Relaxed crystal structures

CoNi7Si8 (P-1), relaxed in r2SCAN:
{"group": "P-1", "cell": {"a": 7.584, "b": 7.594, "c": 8.358, "alpha": 114.41, "beta": 114.36, "gamma": 95.2}, "sites": [["Co", "2i", 0.0947, 0.2865, 0.374], ["Ni", "2i", 0.0367, 0.3459, 0.8735], ["Ni", "2i", 0.1533, 0.9639, 0.1242], ["Ni", "2i", 0.2126, 0.9029, 0.6225], ["Ni", "2i", 0.2856, 0.5969, 0.3752], ["Ni", "2i", 0.3476, 0.5366, 0.8774], ["Ni", "2i", 0.4047, 0.2145, 0.6269], ["Ni", "2i", 0.4658, 0.1552, 0.1263], ["Si", "2i", 0.0152, 0.4361, 0.6228], ["Si", "2i", 0.0686, 0.9912, 0.3747], ["Si", "2i", 0.1823, 0.265, 0.1284], ["Si", "2i", 0.2335, 0.8173, 0.873], ["Si", "2i", 0.262, 0.6828, 0.1252], ["Si", "2i", 0.3176, 0.2359, 0.8755], ["Si", "2i", 0.4259, 0.51, 0.6218], ["Si", "2i", 0.4865, 0.0684, 0.3751]]}

Ca2Ni3Si2 (Pmma), relaxed in r2SCAN:
{"group": "Pmma", "cell": {"a": 8.977, "b": 3.88, "c": 6.913}, "sites": [["Ca", "2a", 0, 0, 0], ["Ca", "2f", 0.25, 0.5, 0.3249], ["Ni", "2e", 0.25, 0, 0.6784], ["Ni", "4j", 0.0715, 0.5, 0.6508], ["Si", "2c", 0, 0, 0.5], ["Si", "2f", 0.25, 0.5, 0.8788]]}

ThNi5Si3 (Cmcm), relaxed in r2SCAN:
{"group": "Cmcm", "cell": {"a": 3.686, "b": 11.628, "c": 11.531}, "sites": [["Th", "4c", 0, 0.1643, 0.25], ["Ni", "4a", 0, 0, 0], ["Ni", "8f", 0, 0.1969, 0.5687], ["Ni", "8f", 0, 0.4526, 0.1464], ["Si", "4c", 0, 0.8889, 0.25], ["Si", "8f", 0, 0.3831, 0.5355]]}

ThNi5Si3 (Pnma), relaxed in r2SCAN:
{"group": "Pnma", "cell": {"a": 18.842, "b": 3.875, "c": 6.569}, "sites": [["Th", "4c", 0.1433, 0.25, 0.8783], ["Ni", "4c", 0.3035, 0.25, 0.7036], ["Ni", "4c", 0.4924, 0.25, 0.3578], ["Ni", "4c", 0.0185, 0.25, 0.6027], ["Ni", "4c", 0.113, 0.25, 0.3455], ["Ni", "4c", 0.2887, 0.25, 0.0902], ["Si", "4c", 0.4106, 0.25, 0.0602], ["Si", "4c", 0.2321, 0.25, 0.3995], ["Si", "4c", 0.4315, 0.25, 0.663]]}

Y2Ni12Si7 (P-6), relaxed in r2SCAN:
{"group": "P-6", "cell": {"a": 9.129, "c": 3.664}, "sites": [["Y", "1a", 0, 0, 0], ["Y", "1d", "1/3", "2/3", 0.5], ["Ni", "3j", 0.1105, 0.3886, 0], ["Ni", "3j", 0.3888, 0.2031, 0], ["Ni", "3k", 0.0396, 0.7583, 0.5], ["Ni", "3k", 0.5537, 0.1273, 0.5], ["Si", "1e", "2/3", "1/3", 0], ["Si", "3j", 0.0604, 0.6114, 0], ["Si", "3k", 0.2656, 0.0341, 0.5]]}

LaNi6Si4 (P-6m2), relaxed in r2SCAN:
{"group": "P-6m2", "cell": {"a": 6.617, "c": 3.769}, "sites": [["La", "1a", 0, 0, 0], ["Ni", "3j", 0.5354, 0.4646, 0], ["Ni", "3k", 0.207, 0.793, 0.5], ["Si", "1c", "1/3", "2/3", 0], ["Si", "3k", 0.7979, 0.2021, 0.5]]}

MgNi6Si4 (P-6m2), relaxed in r2SCAN:
{"group": "P-6m2", "cell": {"a": 6.598, "c": 3.511}, "sites": [["Mg", "1a", 0, 0, 0], ["Ni", "3j", 0.5349, 0.4651, 0], ["Ni", "3k", 0.2019, 0.7981, 0.5], ["Si", "1c", "1/3", "2/3", 0], ["Si", "3k", 0.8095, 0.1905, 0.5]]}
